ZrPd2Si3 (I4/mmm)

This crystal was derived from ZrNi2Si3 (I4/mmm; itself a constructed crystal) by replacing Ni by Pd.

Method
VASP relaxed the cell in r2SCAN, with PBE PAW potentials (Si, Zr_sv, Pd), a 450 eV cutoff, Gaussian smearing of 0.1 eV. A copy was also relaxed with PBEsol (Quantum ESPRESSO) and the machine-learned potential MACE-MPA-0.

Computing times, on virtual CPUs of a shared AMD EPYC server
Method | k-points | One run
r2SCAN (VASP) | 8×8×8 | not given
PBEsol (Quantum ESPRESSO) | 8×8×8 | 4.1 min on 8 CPUs
MACE-MPA-0 | n/a | under 1 s on 1 CPU
One run is the wall time to compute the 12-atom cell from scratch, at fixed geometry with those k-points, plus any analysis of its bands, orbitals and charges, which differs between methods.

A machine-learned potential finds that this structure, once disturbed, distorts and gains at least 12 meV per atom. The density of states is a broadened average over interpolated bands, and can be 20% or more from the value at the Fermi level itself.

Properties
Property | Method and value
Formation energy (eV/atom) | r2SCAN gives −0.607, PBEsol gives −0.680, MACE-MPA-0 gives −0.608
Volume per atom (Å³) | r2SCAN gives 16.18, PBEsol gives 15.91, MACE-MPA-0 gives 16.41
Density of states within 0.4 eV of E_F (states/eV per atom) | r2SCAN gives 0.32, PBEsol gives 0.35

It has no band gap in r2SCAN, and the states at the Fermi level are mainly Pd d and Zr d.

Stability
At 0 K, MACE-MPA-0 finds it unstable, with imaginary vibration at the zone centre (down to 143i cm⁻¹).

Structure
The crystal is tetragonal (I4/mmm). Its primitive cell in POSCAR format:
ZrPd2Si3
1.0
0 -3.9744 0
-3.9744 0 0
1.9872 -1.9872 -12.2942
Si Pd Zr
6 4 2
Direct
0.3069 0.6931 0.3862
0.6931 0.3069 0.6138
0.5474 0.9526 0.9053
0.4526 0.0474 0.0947
0.0474 0.4526 0.9053
0.9526 0.5474 0.0947
0.75 0.75 0.5
0.25 0.25 0.5
0.4018 0.5982 0.1964
0.5982 0.4018 0.8036
0.1478 0.8522 0.7043
0.8522 0.1478 0.2957